Relaxed point defects in LaBaBiBeS5 (P212121)

Each is one defect in a periodic cell, named by the atoms that it adds and removes. Nearby atoms may have rearranged, and its site needn't be the most stable one. Unless it was free, the lattice is the bulk crystal's, which may come from another functional.

Mg in place of one La atom (Ba8Be8Bi8La7MgS40, charge -1), relaxed in r2SCAN+rVV10:
72
Lattice="0 -8.683 -8.2782 0 8.683 -8.2782 11.6159 0 -8.2782" pbc="T T T"
S 11.522 -2.237 -22.482
Be 10.43 2.337 -21.377
S 10.866 0.574 -20.272
S 10.811 4.02 -20.155
Ba 7.833 0.066 -19.465
S 5.747 2.092 -18.324
Bi 11.535 2.236 -18.326
Bi 11.53 -6.378 -18.2
La 3.785 -0.13 -17.754
S 9.006 -2.35 -17.626
S 9.049 2.399 -17.428
Be 6.941 -2.257 -17.203
S 6.428 -0.532 -16.09
S 6.553 -3.99 -16.025
S 6.554 4.707 -15.998
S 3.23 1.813 -15.536
La 9.6 -4.17 -15.36
S 3.187 -1.91 -15.444
Ba 9.53 -0.058 -15.35
La 9.65 4.456 -15.283
S 11.459 -6.244 -14.871
Bi 5.779 2.09 -14.905
S 11.603 2.211 -14.757
Bi 5.878 -2.285 -14.113
Bi 5.833 6.424 -14.091
Ba 2.055 -4.41 -13.66
Ba 2.032 4.192 -13.653
Mg 2.893 0.003 -13.546
S 8.331 -6.263 -13.411
S 8.401 2.364 -13.42
S 8.366 -2.378 -13.268
S 8.32 6.293 -13.271
Be 10.484 2.245 -13.029
S 5.146 -4.86 -12.879
S 5.285 0.35 -12.945
S 5.177 3.809 -12.911
S 10.988 0.512 -11.927
S 10.829 3.972 -11.87
Be 4.631 -6.604 -11.779
Be 4.694 2.072 -11.801
S 2.625 -1.881 -11.681
S 2.538 6.717 -11.55
S 2.628 1.811 -11.549
S 2.565 -6.729 -11.392
La 7.768 -4.443 -11.16
La 7.775 4.231 -11.183
Ba 7.924 0.054 -11.133
Bi 0.109 -1.954 -10.961
S 5.811 -2.24 -10.583
S 5.766 6.428 -10.613
S 5.785 2.101 -10.064
Ba 3.706 -4.291 -9.498
La 3.827 -0.108 -9.533
Ba 3.702 4.369 -9.514
S 9.02 -2.38 -9.254
S 9.012 2.399 -9.166
S 0.629 -3.753 -8.919
Be 6.946 -2.247 -8.871
S 0.781 -0.347 -8.922
S 0.747 8.325 -8.808
S 0.657 4.867 -8.742
S 6.466 -0.505 -7.762
Be 1.118 -2.086 -7.74
Be 1.108 6.648 -7.563
S 3.237 1.939 -7.411
S 3.197 -1.98 -7.294
Ba 9.629 -0.044 -6.967
Bi 5.75 2.075 -6.581
S 0.012 -2.096 -6.008
La 1.94 0.098 -5.388
S 5.011 0.359 -4.685
Bi 0.044 -2.066 -2.402

Mg in place of one La atom (Ba8Be8Bi8La7MgS40, charge +1), relaxed in r2SCAN+rVV10:
72
Lattice="0 -8.683 -8.2782 0 8.683 -8.2782 11.6159 0 -8.2782" pbc="T T T"
Be 10.477 2.303 -21.31
S 10.905 0.548 -20.177
S 10.834 4.012 -20.115
Ba 7.839 0.086 -19.408
Bi 11.518 -6.415 -18.299
S 5.665 2.08 -18.226
Bi 11.529 2.323 -18.2
La 3.849 -0.279 -17.759
S 9.046 -2.397 -17.594
S 9.012 2.459 -17.377
Be 6.976 -2.276 -17.187
S 6.478 -0.527 -16.111
S 6.592 4.795 -16.058
S 6.608 -4.043 -16.036
S 3.341 -2.253 -15.727
Ba 9.591 -0.09 -15.363
La 9.639 -4.232 -15.317
La 9.737 4.568 -15.31
Bi 6.122 2.304 -14.975
S 11.562 -6.368 -14.789
S 3.257 1.08 -14.753
Bi 5.812 -2.313 -14.207
S 0.125 -1.96 -14.209
Bi 5.857 6.501 -14.101
Ba 2.108 -4.356 -13.673
Ba 2.048 4.197 -13.639
S 8.354 2.368 -13.505
S 8.384 -6.277 -13.375
S 4.755 0.515 -13.387
S 8.349 -2.392 -13.312
S 8.367 6.315 -13.283
Mg 1.497 0.087 -13.073
Be 10.569 2.261 -13.112
S 5.16 3.831 -13.027
S 5.181 -4.841 -12.802
S 10.998 0.526 -12.033
Be 4.539 2.084 -11.964
S 10.768 3.988 -11.949
Be 4.611 -6.604 -11.722
S 2.539 -1.825 -11.62
S 2.592 6.677 -11.59
S 2.553 -6.715 -11.397
S 2.518 1.906 -11.414
La 7.806 -4.398 -11.163
Ba 8.013 0.036 -11.203
La 7.772 4.239 -11.168
Bi 0.064 -2.068 -10.729
S 5.834 -2.114 -10.651
S 5.825 6.383 -10.625
S 5.777 1.97 -10.34
Ba 3.751 -4.161 -9.641
Ba 3.726 4.278 -9.583
La 3.812 -0.089 -9.515
S 9.051 -2.303 -9.277
S 9.018 2.386 -9.186
Be 6.978 -2.125 -8.932
S 0.877 8.371 -8.869
S 0.687 -3.859 -8.819
S 0.768 -0.366 -8.828
S 0.621 4.9 -8.743
S 6.456 -0.446 -7.776
Be 1.16 -2.112 -7.676
Be 1.267 6.701 -7.624
S 3.285 1.941 -7.391
S 3.239 -2.003 -7.288
Ba 9.588 0 -7.024
Bi 5.772 2.092 -6.498
S 0.016 2.275 -6.549
S 0.036 -2.137 -5.965
La 1.99 0.098 -5.399
S 5.035 0.356 -4.623
Bi 0.113 -2.062 -2.439

Mg in place of one La atom (Ba8Be8Bi8La7MgS40, charge +3), loosely relaxed in r2SCAN+rVV10:
72
Lattice="0 -8.683 -8.2782 0 8.683 -8.2782 11.6159 0 -8.2782" pbc="T T T"
Be 10.478 2.304 -21.214
S 10.822 0.578 -19.986
S 10.85 4.04 -20.023
Ba 7.816 0.068 -19.389
Bi 11.527 -6.412 -18.345
S 5.666 2.121 -18.245
La 3.903 -0.209 -18.082
Bi 11.539 2.325 -18.117
S 9.031 -2.457 -17.579
S 9.019 2.483 -17.32
Be 6.957 -2.314 -17.219
S 6.463 -0.578 -16.177
S 6.548 -4.092 -16.071
S 6.629 4.789 -16.065
S 3.265 -1.779 -15.511
Ba 9.577 -0.104 -15.379
La 9.689 -4.273 -15.325
La 9.736 4.605 -15.25
Bi 6.248 2.28 -15.093
S 3.339 0.178 -14.728
Bi 6.024 -2.382 -14.152
S 0.045 -1.888 -14.146
Bi 5.825 6.481 -14.102
Ba 2.057 -4.324 -13.645
Ba 1.96 4.295 -13.621
S 8.364 2.363 -13.504
S 8.406 -6.247 -13.357
S 8.448 -2.405 -13.31
S 4.904 0.349 -13.342
S 5.025 3.73 -13.271
S 8.331 6.326 -13.284
Be 10.601 2.251 -13.13
Mg 1.301 0.13 -12.99
S 5.175 -4.813 -12.828
Be 4.472 2.085 -12.08
S 11.006 0.516 -12.047
S 10.754 4.005 -11.998
Be 4.615 -6.542 -11.764
S 2.501 -1.836 -11.587
S 2.59 6.677 -11.641
S 2.492 1.918 -11.5
S 2.555 -6.684 -11.443
Ba 8.037 0.046 -11.186
La 7.802 4.248 -11.192
La 7.837 -4.398 -11.109
Bi 0.053 -2.086 -10.663
S 5.876 -2.132 -10.666
S 5.807 6.327 -10.672
S 5.753 1.994 -10.478
Ba 3.741 -4.108 -9.648
La 3.823 -0.082 -9.551
Ba 3.747 4.255 -9.624
S 9.091 -2.287 -9.262
S 9.035 2.391 -9.179
Be 7.006 -2.116 -8.938
S 0.919 8.472 -8.905
S 0.684 -3.887 -8.758
S 0.777 -0.348 -8.795
S 0.789 5.033 -8.632
S 6.416 -0.461 -7.783
Be 1.156 -2.107 -7.658
Be 1.086 6.858 -7.585
S 3.309 1.993 -7.421
S 3.234 -1.965 -7.297
Ba 9.518 0.021 -7.013
S 0.034 2.288 -6.567
Bi 5.766 2.086 -6.481
S 0.009 -6.484 -6.373
S 0.01 -2.111 -5.958
La 1.971 0.129 -5.476
S 5.006 0.341 -4.582
Bi 0.138 -2.033 -2.415

Mg in place of one La atom (Ba8Be8Bi8La7MgS40, atomic moments summing to 0.7 μB), relaxed in r2SCAN+rVV10:
72
Lattice="0 -8.683 -8.2782 0 8.683 -8.2782 11.6159 0 -8.2782" pbc="T T T"
Be 10.468 2.31 -21.396
S 11.021 0.551 -20.322
S 10.848 4.011 -20.186
Ba 7.899 0.066 -19.502
S 5.83 2.1 -18.366
Bi 11.597 2.238 -18.384
Bi 11.541 -6.395 -18.22
La 3.823 -0.104 -17.767
S 9.012 -2.335 -17.585
S 9.132 2.376 -17.46
Be 6.934 -2.216 -17.176
S 6.545 -3.945 -16.003
S 6.437 -0.479 -16.047
S 6.607 4.662 -15.998
S 3.197 1.958 -15.71
S 3.242 -1.938 -15.51
La 9.605 -4.178 -15.332
Ba 9.536 -0.032 -15.327
La 9.683 4.456 -15.296
S 11.49 -6.277 -14.89
Bi 5.633 2.092 -14.858
S 11.605 2.242 -14.73
S 0.098 -2.012 -14.17
Bi 5.841 -2.251 -14.112
Bi 5.88 6.427 -14.128
Ba 2.082 -4.404 -13.666
Ba 2.042 4.21 -13.679
S 8.371 -6.289 -13.42
S 8.388 2.376 -13.415
S 8.352 -2.368 -13.27
Mg 2.101 -0.353 -13.343
S 8.384 6.299 -13.297
Be 10.465 2.262 -13.016
S 5.176 -4.853 -12.9
S 4.847 0.353 -12.926
S 5.133 3.843 -12.862
S 10.981 0.526 -11.919
S 10.839 4.011 -11.87
Be 4.682 -6.607 -11.802
Be 4.695 2.119 -11.762
S 2.565 6.719 -11.554
S 2.571 -2.001 -11.529
S 2.591 1.765 -11.519
S 2.603 -6.726 -11.409
La 7.79 -4.452 -11.182
Ba 7.887 0.062 -11.174
La 7.79 4.241 -11.189
Bi 0.047 -2.062 -10.766
S 5.828 -2.261 -10.598
S 5.814 6.464 -10.613
S 5.794 2.108 -10.056
Ba 3.733 -4.313 -9.507
La 3.866 -0.15 -9.512
Ba 3.716 4.415 -9.505
S 9.04 -2.382 -9.267
S 9.021 2.41 -9.183
Be 6.97 -2.273 -8.888
S 0.797 -0.315 -8.862
S 0.786 8.339 -8.858
S 0.618 -3.771 -8.806
S 0.64 4.874 -8.726
S 6.479 -0.52 -7.797
Be 1.135 -2.065 -7.677
Be 1.173 6.666 -7.625
S 3.255 1.939 -7.429
S 3.22 -1.982 -7.277
Ba 9.62 -0.026 -7.038
Bi 5.758 2.081 -6.589
S 0.016 -2.074 -5.961
La 1.973 0.109 -5.383
S 5.046 0.351 -4.707
Bi 0.073 -2.059 -2.439

Mg in place of one La atom (Ba8Be8Bi8La7MgS40, charge +2, atomic moments summing to 0.7 μB), relaxed in r2SCAN+rVV10:
72
Lattice="0 -8.683 -8.2782 0 8.683 -8.2782 11.6159 0 -8.2782" pbc="T T T"
Be 10.477 2.311 -21.276
S 10.879 0.56 -20.118
S 10.83 4.033 -20.081
Ba 7.833 0.087 -19.402
Bi 11.513 -6.411 -18.308
S 5.659 2.108 -18.229
Bi 11.52 2.323 -18.173
La 3.879 -0.255 -17.921
S 9.033 -2.425 -17.592
S 9.007 2.471 -17.359
Be 6.962 -2.294 -17.208
S 6.464 -0.545 -16.157
S 6.603 4.795 -16.052
S 6.569 -4.05 -16.04
S 3.293 -2.143 -15.715
Ba 9.578 -0.089 -15.38
La 9.646 -4.252 -15.317
La 9.743 4.586 -15.286
Bi 6.194 2.297 -15.022
S 11.587 -6.403 -14.74
S 3.308 0.63 -14.694
Bi 5.875 -2.316 -14.193
S 0.093 -1.938 -14.187
Bi 5.842 6.498 -14.093
Ba 2.092 -4.34 -13.656
Ba 2.011 4.236 -13.633
S 8.352 2.366 -13.507
S 8.387 -6.259 -13.361
S 8.349 -2.382 -13.32
S 4.854 0.451 -13.342
S 8.353 6.322 -13.279
Be 10.588 2.255 -13.115
S 5.099 3.784 -13.131
Mg 1.435 0.064 -13.007
S 5.178 -4.815 -12.807
S 10.998 0.525 -12.032
Be 4.518 2.098 -11.984
S 10.759 3.992 -11.964
Be 4.607 -6.566 -11.734
S 2.525 -1.834 -11.595
S 2.582 6.677 -11.607
S 2.549 -6.698 -11.406
S 2.512 1.907 -11.448
Ba 8.008 0.046 -11.192
La 7.783 4.237 -11.18
La 7.804 -4.398 -11.128
Bi 0.052 -2.08 -10.693
S 5.82 6.35 -10.659
S 5.847 -2.116 -10.64
S 5.769 2 -10.372
Ba 3.742 -4.138 -9.628
Ba 3.727 4.279 -9.585
La 3.816 -0.085 -9.519
S 9.065 -2.29 -9.265
S 9.017 2.393 -9.175
Be 6.989 -2.116 -8.923
S 0.905 8.426 -8.866
S 0.675 -3.869 -8.787
S 0.763 -0.359 -8.813
S 0.671 4.937 -8.709
S 6.438 -0.447 -7.767
Be 1.146 -2.107 -7.663
Be 1.203 6.759 -7.611
S 3.293 1.962 -7.397
S 3.226 -1.987 -7.282
Ba 9.563 0.015 -7.012
S 0.024 2.277 -6.552
Bi 5.769 2.093 -6.482
S 0.01 -2.131 -5.955
La 1.98 0.114 -5.425
S 5.019 0.357 -4.594
Bi 0.12 -2.043 -2.414
